Relaxed structures from a DFT study of Cl on N's site in TiN (Fm-3m)

They can include metastable forms and reference structures, such as a clean host or a free molecule. Learned potentials proposed many of the starting structures, and made any amorphous part.

A periodic cell (ClN63Ti64), relaxed in PBEsol:
128
Lattice="0 8.4076 8.4076 8.4076 0 8.4076 8.4076 8.4076 0" pbc="T T T"
Ti 0.028 0.027 0.027
Ti 4.175 4.174 0.027
Cl 2.102 2.101 2.1
N 4.199 4.198 2.101
Ti 6.314 4.223 2.101
Ti 4.223 6.314 2.101
N 6.305 6.305 2.101
Ti 8.388 6.296 2.101
Ti 6.296 8.387 2.101
N 8.412 8.411 2.101
Ti 4.175 0.027 4.174
N 4.199 2.101 4.198
Ti 6.314 2.101 4.222
Ti 0.028 4.174 4.174
N 2.101 4.198 4.198
Ti 4.175 4.174 4.174
N 6.309 4.206 4.206
Ti 2.102 6.314 4.222
N 4.206 6.309 4.206
Ti 6.305 6.305 4.226
N 8.404 6.301 4.206
Ti 10.509 6.296 4.222
N 6.301 8.404 4.206
Ti 8.436 8.435 4.174
N 10.509 8.411 4.198
Ti 6.296 10.509 4.222
N 8.412 10.508 4.198
Ti 10.509 10.508 4.457
Ti 4.223 2.101 6.314
N 6.305 2.101 6.304
Ti 8.387 2.101 6.295
Ti 2.101 4.223 6.313
N 4.206 4.206 6.309
Ti 6.305 4.226 6.304
N 8.404 4.206 6.3
Ti 10.509 4.223 6.295
N 2.101 6.305 6.304
Ti 4.227 6.305 6.305
N 6.305 6.305 6.304
Ti 8.384 6.305 6.305
N 10.509 6.305 6.304
Ti 2.101 8.387 6.295
N 4.206 8.404 6.3
Ti 6.305 8.383 6.304
N 8.404 8.404 6.309
Ti 10.509 8.387 6.313
N 12.614 8.404 6.309
Ti 4.223 10.509 6.295
N 6.305 10.509 6.304
Ti 8.387 10.508 6.314
N 8.404 12.613 6.309
N 10.509 10.509 6.387
Ti 6.296 2.101 8.387
N 8.412 2.101 8.411
N 6.301 4.206 8.403
Ti 8.436 4.174 8.435
N 10.509 4.198 8.411
Ti 2.101 6.296 8.387
N 4.206 6.301 8.403
Ti 6.305 6.305 8.383
N 8.404 6.309 8.403
Ti 10.509 6.314 8.387
N 12.614 6.309 8.403
N 2.102 8.411 8.411
Ti 4.175 8.435 8.435
N 6.309 8.404 8.403
Ti 8.433 8.432 8.432
N 10.509 8.412 8.412
Ti 12.585 8.432 8.432
N 14.709 8.404 8.403
N 4.199 10.509 8.411
Ti 6.314 10.508 8.387
N 8.413 10.509 8.412
Ti 10.509 10.509 8.372
N 12.605 10.508 8.412
N 6.309 12.613 8.403
Ti 8.433 12.585 8.432
N 10.509 12.605 8.412
Ti 12.585 12.585 8.432
N 8.404 14.708 8.403
Ti 6.296 4.222 10.508
N 8.412 4.198 10.508
Ti 10.509 4.457 10.508
Ti 4.223 6.296 10.508
N 6.305 6.305 10.508
Ti 8.387 6.314 10.508
N 10.509 6.387 10.508
N 4.198 8.411 10.508
Ti 6.314 8.387 10.508
N 8.413 8.412 10.508
Ti 10.509 8.372 10.508
N 12.605 8.412 10.508
Ti 4.458 10.508 10.508
N 6.388 10.509 10.508
Ti 8.373 10.508 10.508
N 10.509 10.509 10.508
Ti 12.645 10.509 10.508
N 14.631 10.508 10.508
Ti 16.561 10.509 10.508
N 8.413 12.605 10.508
Ti 10.509 12.645 10.508
N 12.605 12.605 10.508
N 10.509 14.63 10.508
Ti 10.509 16.56 10.508
N 8.404 6.309 12.613
N 6.309 8.404 12.613
Ti 8.433 8.432 12.585
N 10.509 8.412 12.604
Ti 12.585 8.432 12.585
N 8.413 10.509 12.604
Ti 10.509 10.509 12.645
N 12.605 10.508 12.604
Ti 8.433 12.585 12.585
N 10.509 12.605 12.604
Ti 12.585 12.585 12.585
N 14.709 12.613 12.613
N 12.614 14.708 12.613
Ti 14.713 14.712 12.634
N 10.509 10.508 14.63
N 8.404 8.404 14.708
N 12.614 12.613 14.708
Ti 14.713 12.634 14.712
Ti 12.635 14.712 14.712
N 14.713 14.712 14.712
Ti 16.791 14.712 14.712
Ti 14.713 16.791 14.712
Ti 10.509 10.509 16.56
Ti 14.713 14.712 16.791
